Relaxed point defects in ScAlCO (P63mc)

Each is one defect in a periodic cell, named by the atoms that it adds and removes. Nearby atoms may have rearranged, and its site needn't be the most stable one. Unless it was free, the lattice is the bulk crystal's, which may come from another functional.

C in place of one O atom (Al18C19O17Sc18, charge -1, atomic moments summing to 0.6 μB), relaxed in r2SCAN+rVV10:
72
Lattice="9.7178 0 0 4.8589 8.4158 0 0 0 10.1613" pbc="T T T"
Sc 8.09 4.669 0.01
Sc 11.334 4.668 0.007
Sc 9.711 7.477 0.007
C 1.634 0.942 1.371
C 4.86 0.938 1.403
C 8.082 0.944 1.356
C 3.244 3.74 1.403
C 6.479 3.74 1.397
C 9.72 3.74 1.412
C 4.861 6.525 1.352
C 8.099 6.547 1.413
C 11.342 6.547 1.412
Al 3.239 -0.001 2.205
Al 6.481 0.003 2.2
Al 1.62 2.804 2.203
Al 4.862 2.807 2.204
Al 8.097 2.802 2.2
Al 3.245 5.61 2.2
Al 6.475 5.611 2.201
Al 9.719 5.611 2.213
Al 14.571 8.41 2.16
C 0.018 0.015 4.049
O 3.277 0.009 3.991
O 6.459 0.007 3.989
O 1.648 2.836 3.989
O 4.861 2.806 3.995
O 8.073 2.845 3.985
O 3.235 5.589 3.989
O 6.498 5.571 3.987
O 9.72 5.611 3.999
Sc 1.604 0.932 5.061
Sc 4.863 0.942 5.093
Sc 8.107 0.951 5.062
Sc 3.243 3.743 5.094
Sc 6.487 3.745 5.106
Sc 9.722 3.733 5.084
Sc 4.872 6.544 5.062
Sc 8.093 6.557 5.086
Sc 11.349 6.556 5.088
C 3.246 1.871 6.512
C 6.471 1.873 6.515
C 9.72 1.895 6.534
C 4.862 4.664 6.516
C 8.1 4.675 6.49
C 11.337 4.677 6.487
C 6.503 7.469 6.53
C 9.721 7.477 6.488
C 12.945 7.473 6.505
Al 0.008 0.004 7.26
Al 6.483 0.002 7.283
Al 4.866 2.811 7.293
Al 8.106 2.81 7.291
Al 11.338 2.81 7.288
Al 3.244 5.613 7.281
Al 6.485 5.615 7.289
Al 9.72 5.611 7.285
Al 8.103 8.415 7.288
O 3.258 0 9.08
O 1.63 2.821 9.079
O 4.855 2.8 9.076
O 8.09 2.822 9.08
O 6.49 5.594 9.079
O 9.72 5.61 9.079
O 12.945 5.599 9.071
O 4.858 8.414 9.067
O 11.323 8.41 9.073
Sc 9.709 1.862 10.148
Sc 6.469 7.471 10.146
Sc 12.95 7.473 10.142
Sc 3.236 1.867 10.159
Sc 6.468 1.869 10.153
Sc 4.851 4.667 10.151

C in place of one Sc atom (Al18C19O18Sc17, charge +1), loosely relaxed in r2SCAN+rVV10:
72
Lattice="9.7178 0 0 4.8589 8.4158 0 0 0 10.1613" pbc="T T T"
C 9.715 1.869 1.291
C 4.855 0.937 1.397
C 1.345 1.106 1.406
C 8.376 1.096 1.396
C 9.729 3.417 1.412
C 3.266 3.754 1.386
C 6.458 3.753 1.379
C 4.86 6.528 1.381
C 8.093 6.542 1.398
C 11.339 6.54 1.398
Al 4.86 2.807 2.19
Al 3.242 5.611 2.184
Al 6.477 5.611 2.181
Al 9.714 5.654 2.198
Al 8.134 8.387 2.2
Al 11.284 8.384 2.202
Al 1.754 2.884 2.26
Al 7.97 2.882 2.255
Al 4.861 8.27 2.261
O 3.205 0.016 3.959
O 6.512 0.017 3.959
O 1.651 2.823 4.016
O 4.86 2.814 3.979
O 8.069 2.821 4.009
O 3.249 5.606 3.973
O 6.47 5.605 3.971
O 9.716 5.573 3.958
O 4.857 8.385 4.016
Sc 1.625 0.944 5.097
Sc 8.104 0.946 5.096
Sc 4.865 0.953 5.072
Sc 9.722 3.742 5.097
Sc 3.253 3.753 5.1
Sc 6.481 3.752 5.098
Sc 4.867 6.543 5.098
Sc 8.091 6.544 5.069
Sc 11.354 6.544 5.07
C 3.244 1.861 6.464
C 6.469 1.863 6.463
C 9.718 1.867 6.48
C 4.86 4.673 6.51
C 8.098 4.682 6.467
C 11.332 4.681 6.464
C 6.486 7.478 6.465
C 9.715 7.476 6.48
C 12.948 7.478 6.46
Al 3.239 0.001 7.266
Al 6.479 0.001 7.263
Al 9.717 0.001 7.275
Al 1.618 2.804 7.277
Al 4.858 2.794 7.28
Al 8.1 2.802 7.273
Al 6.487 5.617 7.274
Al 9.717 5.608 7.266
Al 12.948 5.616 7.272
O 1.809 2.915 9.016
O 7.909 2.909 9.012
O 4.854 8.195 9.013
O 3.221 0.011 9.076
O 6.496 0.01 9.072
O 4.86 2.787 9.077
O 6.5 5.62 9.073
O 9.718 5.588 9.076
O 12.938 5.619 9.069
Sc 3.19 1.911 10.073
Sc 6.524 1.906 10.077
Sc 8.078 4.61 10.062
Sc 11.351 4.613 10.069
Sc 4.849 4.674 10.123
Sc 6.412 7.494 10.063
Sc 9.715 7.477 10.11
Sc 13.01 7.497 10.073

C in place of one Sc atom (Al18C19O18Sc17, charge -1), loosely relaxed in r2SCAN+rVV10:
72
Lattice="9.7178 0 0 4.8589 8.4158 0 0 0 10.1613" pbc="T T T"
Sc 6.33 7.569 0.005
C 9.736 0.759 0.981
C 4.858 0.943 1.398
C 1.357 1.03 1.433
C 3.212 3.687 1.403
C 6.51 3.687 1.394
C 8.067 6.589 1.412
C 11.352 6.581 1.401
C 8.372 0.985 1.471
C 9.71 3.903 1.484
C 4.847 6.343 1.467
Al 4.857 2.794 2.188
Al 8.201 2.878 2.186
Al 11.236 2.901 2.183
Al 6.527 5.538 2.188
Al 12.896 5.528 2.184
Al 9.71 5.708 2.208
Al 8.092 8.405 2.157
Al 11.345 8.4 2.152
Al 4.788 7.967 2.433
O 3.191 0.055 3.934
O 6.522 0.051 3.931
O 4.86 2.826 3.986
O 8.096 2.826 3.989
O 11.334 2.822 3.983
O 3.236 5.603 3.98
O 6.479 5.6 3.982
O 9.715 5.686 4.006
O 4.864 8.369 4.088
Sc 9.724 3.776 5.047
Sc 1.637 0.973 5.087
Sc 4.866 0.96 5.05
Sc 8.091 0.969 5.084
Sc 3.227 3.752 5.072
Sc 6.499 3.757 5.078
Sc 8.092 6.572 5.056
Sc 11.353 6.573 5.057
Sc 4.865 6.502 5.152
C 6.501 7.48 6.421
C 12.932 7.483 6.42
C 3.24 1.877 6.452
C 6.474 1.88 6.453
C 9.713 1.881 6.467
C 4.854 4.678 6.508
C 8.103 4.698 6.456
C 11.33 4.697 6.451
C 9.714 7.506 6.473
Al 4.859 8.411 7.196
Al 3.231 0.01 7.273
Al 6.485 0.01 7.269
Al 4.855 2.805 7.276
Al 8.111 2.827 7.283
Al 11.322 2.827 7.275
Al 6.495 5.63 7.305
Al 9.719 5.631 7.26
Al 12.936 5.632 7.303
O 4.856 7.992 8.841
O 1.791 2.919 9.01
O 7.921 2.911 9.017
O 9.716 5.638 9.05
O 3.209 0.025 9.062
O 6.511 0.028 9.061
O 4.853 2.768 9.068
O 6.483 5.615 9.087
O 12.943 5.617 9.086
Sc 3.168 1.916 10.09
Sc 6.519 1.921 10.08
Sc 8.134 4.636 10.148
Sc 11.285 4.637 10.14
Sc 4.851 4.678 10.133
Sc 9.708 7.502 10.125
Sc 13.091 7.563 10.151

C in place of one Sc atom (Al18C19O18Sc17, charge -3, atomic moments summing to 1.2 μB), loosely relaxed in r2SCAN+rVV10:
72
Lattice="9.7178 0 0 4.8589 8.4158 0 0 0 10.1613" pbc="T T T"
Sc 3.155 1.875 0.01
Sc 11.309 4.582 0.009
Sc 9.722 7.48 0.003
C 7.937 0.977 1.099
C 4.883 0.934 1.389
C 3.25 3.741 1.402
C 6.49 3.742 1.386
C 4.877 6.561 1.393
C 8.135 6.558 1.401
C 11.361 6.567 1.392
C 1.71 0.887 1.466
C 9.727 3.819 1.465
Al 11.253 2.746 2.138
Al 4.885 2.791 2.165
Al 8.157 2.911 2.195
Al 6.518 5.62 2.158
Al 9.739 5.637 2.198
Al 12.966 5.632 2.166
Al 8.147 8.409 2.201
Al 11.274 8.382 2.206
Al 5.082 8.356 2.276
C 8.253 0.903 2.431
O 1.639 2.803 3.962
O 4.875 2.81 3.968
O 8.099 3.021 4.012
O 3.266 5.61 3.968
O 6.499 5.608 3.957
O 9.743 5.649 3.994
O 11.18 8.332 4
O 8.155 8.407 3.998
O 5.117 8.275 4.071
Sc 8.15 0.937 4.708
Sc 3.246 3.741 5.028
Sc 1.682 0.948 5.093
Sc 4.876 0.947 5.087
Sc 6.504 3.763 5.085
Sc 9.754 3.764 5.06
Sc 4.907 6.528 5.109
Sc 11.36 6.546 5.078
Sc 8.123 6.554 5.059
C 6.491 1.873 6.417
C 9.739 1.874 6.426
C 11.356 4.681 6.448
C 12.978 7.476 6.401
C 3.263 1.871 6.456
C 4.878 4.675 6.486
C 8.125 4.693 6.457
C 6.523 7.473 6.488
C 9.733 7.475 6.488
Al 6.529 0.014 7.19
Al 9.713 0.02 7.228
Al 8.122 2.78 7.216
Al 1.635 2.81 7.269
Al 4.865 2.812 7.256
Al 3.251 5.607 7.259
Al 6.521 5.617 7.295
Al 9.735 5.612 7.274
Al 8.124 8.411 7.28
O 7.912 2.951 8.94
O 4.823 2.825 9.032
O 1.81 2.911 8.999
O 12.951 5.608 9.039
O 4.866 8.192 8.96
O 11.335 8.393 8.973
O 3.255 0.015 9.06
O 6.5 5.614 9.073
O 9.744 5.604 9.057
Sc 6.492 1.888 9.968
Sc 12.984 7.492 10.029
Sc 8.153 4.599 10.136
Sc 4.868 4.674 10.146
Sc 6.437 7.555 10.129

C in place of one Sc atom (Al18C19O18Sc17, charge -5), loosely relaxed in r2SCAN+rVV10:
72
Lattice="9.7178 0 0 4.8589 8.4158 0 0 0 10.1613" pbc="T T T"
Sc 6.572 1.856 0.001
Sc 9.711 7.432 0.031
Sc 6.429 7.51 0.04
Sc 12.989 7.511 0.014
C 9.516 3.839 1.041
C 4.859 0.886 1.417
C 3.239 3.696 1.413
C 6.445 3.715 1.403
C 4.847 6.536 1.414
C 8.082 6.532 1.412
C 11.317 6.504 1.415
C 1.696 0.875 1.465
C 8.034 0.88 1.48
Al 9.715 0.107 2.14
Al 8.115 2.758 2.132
Al 4.864 2.762 2.168
Al 6.488 5.577 2.154
Al 9.679 5.61 2.202
Al 12.933 5.575 2.171
Al 8.115 8.372 2.204
Al 11.324 8.378 2.198
Al 1.763 2.641 2.295
C 9.878 3.655 2.447
O 7.869 2.688 3.969
O 4.865 2.783 3.971
O 3.259 5.582 3.973
O 6.469 5.592 3.964
O 9.686 5.862 4.005
O 4.872 8.383 3.97
O 8.116 8.369 4.002
O 11.311 8.369 3.993
O 1.934 2.605 4.086
Sc 9.764 3.711 4.574
Sc 8.093 0.921 5.037
Sc 1.643 0.883 5.116
Sc 4.865 0.914 5.055
Sc 3.281 3.727 5.11
Sc 6.486 3.722 5.07
Sc 4.864 6.544 5.05
Sc 8.093 6.535 5.092
Sc 11.346 6.529 5.068
C 6.467 1.83 6.438
C 9.72 1.832 6.432
C 8.087 4.664 6.423
C 11.349 4.659 6.391
C 12.958 7.457 6.449
C 3.267 1.821 6.494
C 4.86 4.648 6.492
C 6.474 7.451 6.472
C 9.719 7.462 6.487
Al 8.126 2.795 7.193
Al 11.311 2.809 7.22
Al 9.731 5.542 7.185
Al 4.873 2.758 7.299
Al 3.231 5.594 7.275
Al 6.467 5.592 7.266
Al 4.848 8.394 7.286
Al 8.112 8.388 7.289
Al 11.338 8.395 7.268
O 1.857 2.906 8.939
O 7.813 2.86 8.898
O 6.403 5.629 9.03
O 9.751 5.648 8.954
O 12.933 5.608 9.043
O 4.844 8.181 9.012
O 11.343 8.398 9.05
O 4.862 2.758 9.073
O 8.089 8.377 9.063
Sc 8.121 4.611 9.974
Sc 3.128 1.849 10.144
Sc 4.852 4.633 10.149
Sc 11.258 4.578 10.148

C in place of one Sc atom (Al18C19O18Sc17, charge -2, atomic moments summing to 0.6 μB), loosely relaxed in r2SCAN+rVV10:
72
Lattice="9.7178 0 0 4.8589 8.4158 0 0 0 10.1613" pbc="T T T"
Sc 3.135 1.873 0.002
Sc 11.297 4.574 0.002
C 7.93 0.995 1.135
C 4.899 0.931 1.376
C 3.237 3.731 1.396
C 6.475 3.747 1.38
C 4.869 6.551 1.383
C 8.13 6.553 1.389
C 11.359 6.562 1.382
C 1.701 0.88 1.474
C 9.716 3.812 1.468
Al 11.252 2.747 2.146
Al 4.876 2.79 2.163
Al 8.127 2.959 2.211
Al 6.514 5.619 2.157
Al 9.729 5.634 2.195
Al 12.961 5.622 2.163
Al 11.208 8.326 2.216
Al 8.146 8.398 2.196
Al 5.097 8.307 2.282
C 8.256 0.909 2.406
O 1.636 2.803 3.967
O 4.884 2.809 3.964
O 8.103 3.005 4.02
O 3.268 5.618 3.962
O 6.501 5.613 3.956
O 9.75 5.662 3.991
O 8.171 8.404 3.993
O 11.25 8.366 3.993
O 5.097 8.296 4.075
Sc 8.169 0.953 4.803
Sc 3.254 3.747 5.015
Sc 1.693 0.948 5.087
Sc 4.885 0.954 5.084
Sc 6.503 3.77 5.09
Sc 9.757 3.775 5.059
Sc 4.91 6.528 5.113
Sc 11.372 6.547 5.08
Sc 8.128 6.556 5.067
C 3.267 1.872 6.446
C 6.498 1.875 6.427
C 9.744 1.874 6.422
C 11.359 4.682 6.44
C 12.985 7.483 6.417
C 4.882 4.677 6.484
C 8.125 4.694 6.466
C 6.522 7.476 6.491
C 9.743 7.481 6.485
Al 6.528 0.015 7.202
Al 9.726 0.025 7.241
Al 4.861 2.815 7.249
Al 8.132 2.789 7.225
Al 3.268 0 7.274
Al 1.64 2.812 7.265
Al 3.254 5.601 7.251
Al 6.521 5.619 7.298
Al 9.741 5.614 7.268
O 4.813 2.821 9.029
O 1.804 2.906 8.998
O 7.932 2.917 8.96
O 12.948 5.598 9.036
O 4.851 8.219 8.982
O 11.341 8.397 8.989
O 3.254 0.017 9.056
O 6.494 5.612 9.077
O 9.742 5.6 9.052
Sc 6.466 1.917 9.933
Sc 12.988 7.452 9.993
Sc 8.151 4.604 10.124
Sc 4.865 4.667 10.146
Sc 9.716 7.47 10.138
Sc 6.444 7.555 10.117

C in place of one Sc atom (Al18C19O18Sc17, charge -4, atomic moments summing to 0.6 μB), loosely relaxed in r2SCAN+rVV10:
72
Lattice="9.7178 0 0 4.8589 8.4158 0 0 0 10.1613" pbc="T T T"
Sc 9.714 7.438 0.006
Sc 6.423 7.52 0.029
Sc 12.99 7.517 0.008
C 9.455 3.856 1.092
C 4.861 0.884 1.404
C 3.258 3.695 1.405
C 6.443 3.716 1.398
C 4.853 6.543 1.409
C 8.097 6.519 1.403
C 11.323 6.5 1.409
C 1.706 0.873 1.473
C 8.032 0.878 1.48
Al 9.719 0.11 2.143
Al 8.088 2.741 2.137
Al 4.873 2.76 2.165
Al 3.227 5.578 2.172
Al 6.486 5.58 2.153
Al 9.706 5.651 2.211
Al 8.125 8.366 2.201
Al 11.321 8.378 2.197
Al 1.829 2.629 2.305
C 9.922 3.634 2.397
O 7.904 2.715 3.969
O 4.861 2.778 3.969
O 3.252 5.578 3.972
O 6.47 5.59 3.961
O 9.681 5.8 4.007
O 4.868 8.393 3.972
O 8.125 8.365 4
O 11.303 8.364 3.993
O 1.901 2.623 4.092
Sc 9.767 3.704 4.629
Sc 8.087 0.919 5.035
Sc 4.862 6.541 5.038
Sc 1.642 0.879 5.113
Sc 4.862 0.916 5.057
Sc 3.28 3.727 5.121
Sc 6.481 3.726 5.069
Sc 8.087 6.531 5.091
Sc 11.347 6.527 5.073
C 6.468 1.833 6.436
C 9.717 1.836 6.423
C 8.087 4.661 6.42
C 11.343 4.652 6.396
C 12.955 7.456 6.44
C 3.262 1.826 6.502
C 4.857 4.649 6.494
C 6.472 7.452 6.463
C 9.717 7.459 6.48
Al 8.125 2.795 7.199
Al 11.305 2.803 7.236
Al 9.727 5.545 7.192
Al 4.874 2.76 7.3
Al 6.464 5.596 7.261
Al 12.944 5.596 7.277
Al 4.846 8.394 7.281
Al 8.109 8.388 7.284
Al 11.338 8.395 7.262
O 7.841 2.873 8.911
O 1.801 2.901 8.972
O 6.405 5.637 9.028
O 9.748 5.645 8.961
O 4.843 8.181 9.008
O 11.344 8.399 9.042
O 4.861 2.761 9.075
O 12.906 5.605 9.05
O 8.087 8.379 9.059
Sc 8.086 4.629 9.967
Sc 3.142 1.842 10.129
Sc 6.572 1.848 10.15
Sc 4.852 4.633 10.149
Sc 11.282 4.583 10.151

C in place of one Al atom (Al17C19O18Sc18, charge +1), loosely relaxed in r2SCAN+rVV10:
72
Lattice="9.7178 0 0 4.8589 8.4158 0 0 0 10.1613" pbc="T T T"
Sc 8.094 4.674 0.002
Sc 11.333 4.674 0.002
Sc 9.713 7.475 0.003
C 4.861 0.939 1.406
C 3.244 3.741 1.406
C 6.476 3.741 1.404
C 9.72 3.75 1.387
C 8.108 6.543 1.388
C 11.331 6.542 1.387
C 1.381 0.796 1.575
C 8.343 0.786 1.568
C 4.854 6.827 1.564
C 0 0.001 2.042
Al 4.858 2.804 2.22
Al 8.155 2.79 2.22
Al 11.279 2.787 2.223
Al 9.718 5.611 2.211
Al 6.496 5.669 2.224
Al 12.941 5.674 2.223
Al 8.052 8.374 2.225
Al 11.386 8.371 2.223
O 4.857 8.414 3.703
O 4.86 2.806 4.001
O 8.104 2.828 3.997
O 11.332 2.829 4
O 6.501 5.605 4
O 9.718 5.61 3.998
O 12.935 5.605 4
O 8.116 8.4 4.002
O 11.321 8.4 4
Sc 1.617 0.938 5.006
Sc 8.113 0.939 5.006
Sc 4.866 6.563 5.005
Sc 4.865 0.94 5.091
Sc 3.243 3.749 5.091
Sc 6.49 3.749 5.092
Sc 9.722 3.753 5.107
Sc 8.111 6.549 5.109
Sc 11.337 6.549 5.108
C 3.235 1.867 6.48
C 6.481 1.867 6.48
C 9.717 1.857 6.458
C 4.859 4.675 6.478
C 8.095 4.673 6.518
C 11.337 4.672 6.515
C 6.468 7.485 6.459
C 9.716 7.481 6.516
C 12.968 7.487 6.458
Al 0.002 0.001 7.254
Al 3.224 0.011 7.279
Al 6.493 0.011 7.278
Al 1.621 2.787 7.277
Al 4.859 2.805 7.27
Al 8.097 2.787 7.277
Al 3.256 5.618 7.274
Al 6.462 5.619 7.278
Al 9.718 5.611 7.304
O 0.003 0.001 9.059
O 3.211 0.026 9.09
O 6.507 0.027 9.088
O 1.627 2.767 9.089
O 4.857 2.803 9.091
O 8.091 2.766 9.089
O 3.277 5.622 9.083
O 6.44 5.623 9.089
O 9.719 5.611 9.095
Sc 3.251 1.878 10.148
Sc 9.712 1.857 10.14
Sc 6.463 7.48 10.142
Sc 12.963 7.48 10.138
Sc 6.456 1.876 10.155
Sc 4.85 4.653 10.158

Sc in place of one O atom (Al18C18O17Sc19, charge +1, atomic moments summing to 1.6 μB), loosely relaxed in r2SCAN+rVV10:
72
Lattice="9.7178 0 0 4.8589 8.4158 0 0 0 10.1613" pbc="T T T"
Sc 9.714 1.811 0.085
Sc 9.713 7.445 0.058
C 3.295 3.739 1.336
C 6.429 3.741 1.337
C 4.862 6.419 1.315
C 4.86 0.909 1.403
C 8.095 6.514 1.417
C 11.347 6.514 1.413
C 1.599 0.92 1.489
C 8.121 0.919 1.486
C 9.72 3.672 1.514
Al 1.806 2.885 2.142
Al 7.916 2.883 2.143
Al 4.86 2.778 2.189
Al 3.241 5.569 2.19
Al 6.481 5.571 2.191
Al 9.721 5.572 2.222
Al 4.859 8.079 2.231
Al 8.091 8.392 2.231
Al 11.346 8.392 2.229
Sc 9.724 1.762 3.366
O 1.736 2.826 3.975
O 4.861 2.793 3.982
O 7.986 2.813 3.976
O 3.253 5.576 3.984
O 6.466 5.574 3.985
O 9.72 5.618 4.009
O 8.155 8.383 4.019
O 11.285 8.384 4.016
Sc 4.867 0.938 5.099
Sc 3.26 3.734 5.11
Sc 6.471 3.738 5.103
Sc 4.867 6.494 5.09
Sc 8.11 6.535 5.082
Sc 11.344 6.534 5.081
Sc 1.785 0.898 5.213
Sc 7.942 0.906 5.218
Sc 9.73 3.833 5.161
C 9.716 1.841 6.398
C 3.261 1.857 6.54
C 6.455 1.852 6.543
C 4.858 4.676 6.518
C 8.097 4.664 6.518
C 11.34 4.665 6.522
C 6.487 7.457 6.493
C 9.717 7.456 6.516
C 12.947 7.456 6.495
Al 1.617 2.792 7.294
Al 4.861 2.803 7.305
Al 8.102 2.793 7.296
Al 3.233 5.6 7.289
Al 6.488 5.599 7.286
Al 9.718 5.609 7.308
Al 4.859 8.395 7.268
Al 8.128 8.375 7.319
Al 11.308 8.373 7.32
O 4.859 2.753 9.084
O 8.132 2.769 9.083
O 11.307 2.767 9.081
O 6.505 5.598 9.071
O 9.718 5.584 9.099
O 12.932 5.597 9.074
O 4.862 8.413 9.069
O 8.098 8.378 9.101
O 11.338 8.38 9.101
Sc 3.241 1.818 10.128
Sc 6.469 1.819 10.133
Sc 4.856 4.637 10.096
Sc 8.094 4.659 10.122
Sc 11.333 4.656 10.119
Sc 6.473 7.449 10.145
Sc 12.952 7.448 10.145

Sc in place of one O atom (Al18C18O17Sc19, charge +3), loosely relaxed in r2SCAN+rVV10:
72
Lattice="9.7178 0 0 4.8589 8.4158 0 0 0 10.1613" pbc="T T T"
Sc 9.715 1.813 0.076
Sc 9.715 7.448 0.073
C 3.317 3.756 1.316
C 6.403 3.758 1.312
C 4.862 6.442 1.33
C 4.861 0.916 1.406
C 8.098 6.51 1.431
C 11.342 6.51 1.423
C 1.589 0.933 1.523
C 8.132 0.931 1.523
C 9.722 3.636 1.566
Al 1.869 2.898 2.11
Al 7.851 2.901 2.108
Al 4.859 2.784 2.183
Al 3.245 5.577 2.187
Al 6.476 5.578 2.187
Al 9.72 5.563 2.247
Al 4.863 8.1 2.238
Al 8.1 8.394 2.239
Al 11.34 8.393 2.237
Sc 9.715 1.877 3.243
O 1.677 2.777 3.945
O 8.04 2.777 3.944
O 4.863 2.797 3.987
O 3.255 5.568 3.987
O 6.461 5.564 3.989
O 9.721 5.588 4.039
O 8.127 8.391 4.032
O 11.316 8.392 4.029
Sc 4.869 0.916 5.081
Sc 3.269 3.74 5.096
Sc 6.469 3.738 5.09
Sc 4.867 6.491 5.089
Sc 8.104 6.531 5.062
Sc 11.347 6.532 5.065
Sc 1.761 0.884 5.245
Sc 7.972 0.879 5.249
Sc 9.729 3.851 5.27
C 9.714 1.835 6.41
C 3.245 1.84 6.52
C 6.472 1.836 6.524
C 4.859 4.655 6.49
C 8.101 4.655 6.517
C 11.336 4.655 6.518
C 6.483 7.455 6.487
C 9.717 7.452 6.508
C 12.951 7.454 6.494
Al 1.626 2.786 7.312
Al 4.862 2.777 7.288
Al 8.092 2.788 7.312
Al 3.232 5.598 7.282
Al 6.49 5.598 7.282
Al 9.717 5.635 7.334
Al 4.861 8.381 7.288
Al 8.136 8.357 7.33
Al 11.301 8.358 7.33
O 4.857 2.758 9.064
O 8.13 2.771 9.095
O 11.307 2.769 9.094
O 6.503 5.608 9.063
O 9.719 5.58 9.115
O 12.932 5.605 9.063
O 4.862 8.412 9.085
O 8.096 8.378 9.108
O 11.341 8.379 9.108
Sc 3.261 1.821 10.103
Sc 6.448 1.822 10.105
Sc 4.855 4.653 10.079
Sc 8.079 4.678 10.106
Sc 11.352 4.675 10.106
Sc 6.48 7.447 10.146
Sc 12.947 7.445 10.148

Sc in place of one O atom (Al18C18O17Sc19, charge +5), loosely relaxed in r2SCAN+rVV10:
72
Lattice="9.7178 0 0 4.8589 8.4158 0 0 0 10.1613" pbc="T T T"
Sc 8.107 4.687 0.051
C 1.706 0.989 1.287
C 4.792 0.993 1.314
C 3.253 3.661 1.313
C 6.476 3.743 1.406
C 9.734 3.742 1.4
C 8.105 6.564 1.401
C 8.122 0.86 1.645
C 4.806 6.606 1.641
C 11.4 6.586 1.554
Al 0.224 0.133 1.95
Al 3.234 0.008 2.181
Al 6.209 0.144 2.152
Al 1.621 2.803 2.181
Al 4.859 2.81 2.198
Al 8.103 2.828 2.243
Al 3.225 5.312 2.153
Al 6.497 5.61 2.244
Al 9.721 5.618 2.246
Sc 12.948 7.479 3.166
O 3.238 0.032 3.981
O 6.451 0.019 3.963
O 1.643 2.794 3.981
O 4.848 2.805 3.994
O 8.09 2.829 4.032
O 3.241 5.583 3.963
O 6.494 5.599 4.034
O 9.714 5.612 4.03
Sc 1.722 1 5.149
Sc 4.844 0.952 5.078
Sc 3.241 3.731 5.077
Sc 6.499 3.757 5.061
Sc 9.72 3.75 5.065
Sc 8.104 6.552 5.065
Sc 11.239 6.497 5.247
Sc 8.017 1.099 5.266
Sc 4.954 6.405 5.264
C 12.972 7.491 6.403
C 3.239 1.874 6.493
C 6.478 1.884 6.521
C 9.718 1.875 6.485
C 4.868 4.674 6.519
C 8.104 4.683 6.511
C 11.335 4.682 6.521
C 6.482 7.481 6.487
C 9.722 7.482 6.523
Al 0.012 0.01 7.27
Al 6.466 0.013 7.31
Al 4.866 2.815 7.281
Al 11.33 2.834 7.277
Al 8.107 2.87 7.323
Al 3.24 5.598 7.307
Al 6.534 5.591 7.325
Al 9.686 5.597 7.328
Al 8.117 8.401 7.277
O 6.539 0.009 9.109
O 4.899 2.834 9.065
O 8.099 2.805 9.108
O 11.331 2.834 9.058
O 6.474 5.617 9.109
O 9.738 5.626 9.116
O 3.271 5.664 9.106
O 8.117 8.404 9.059
O 14.556 8.408 9.083
Sc 9.747 1.939 10.034
Sc 6.55 7.479 10.033
Sc 3.252 1.881 10.075
Sc 6.458 1.926 10.107
Sc 4.889 4.639 10.109
Sc 11.327 4.663 10.11
Sc 9.701 7.483 10.106
Sc 12.951 7.479 10.139

Sc in place of one O atom (Al18C18O17Sc19, charge -1), loosely relaxed in r2SCAN+rVV10:
72
Lattice="9.7178 0 0 4.8589 8.4158 0 0 0 10.1613" pbc="T T T"
Sc 8.093 4.676 0.062
Sc 12.972 7.492 0.082
C 1.713 0.993 1.312
C 4.797 0.98 1.324
C 3.245 3.67 1.322
C 6.47 3.744 1.407
C 9.726 3.744 1.419
C 8.099 6.55 1.424
C 8.101 0.913 1.498
C 4.838 6.577 1.512
C 11.365 6.567 1.513
Al 6.26 0.126 2.115
Al 3.229 5.362 2.115
Al 3.252 0.013 2.175
Al 1.633 2.818 2.173
Al 4.858 2.81 2.17
Al 8.101 2.803 2.222
Al 6.471 5.619 2.23
Al 9.725 5.618 2.227
Al 0.305 0.193 2.269
Sc 13.003 7.516 3.17
O 6.441 0.022 3.939
O 3.232 5.572 3.939
O 3.25 0.014 3.96
O 1.635 2.813 3.957
O 4.841 2.796 3.955
O 8.083 2.827 4.001
O 6.482 5.59 4.011
O 9.71 5.608 4.01
Sc 1.688 0.982 5.092
Sc 4.871 0.966 5.111
Sc 3.263 3.746 5.111
Sc 6.49 3.744 5.095
Sc 9.725 3.741 5.081
Sc 8.098 6.563 5.077
Sc 8.094 1.017 5.199
Sc 4.914 6.493 5.207
Sc 11.283 6.516 5.225
C 3.237 1.875 6.534
C 6.48 1.88 6.52
C 9.732 1.885 6.496
C 4.87 4.679 6.53
C 8.103 4.681 6.506
C 11.335 4.683 6.525
C 6.496 7.486 6.496
C 9.723 7.479 6.526
C 12.964 7.491 6.522
Al 0.019 0.011 7.286
Al 6.487 0.008 7.308
Al 4.869 2.814 7.277
Al 8.109 2.834 7.293
Al 11.328 2.814 7.279
Al 3.245 5.621 7.307
Al 6.509 5.61 7.298
Al 9.687 5.596 7.3
Al 8.099 8.408 7.279
O 6.496 0.007 9.092
O 9.721 0.008 9.082
O 4.905 2.837 9.056
O 8.112 2.825 9.075
O 11.309 2.829 9.055
O 6.494 5.627 9.08
O 9.713 5.616 9.078
O 12.963 5.644 9.092
O 8.097 8.388 9.055
Sc 3.236 1.864 10.066
Sc 6.484 1.893 10.116
Sc 9.709 1.875 10.148
Sc 4.873 4.669 10.109
Sc 11.305 4.661 10.118
Sc 9.69 7.459 10.121
Sc 6.476 7.475 10.159
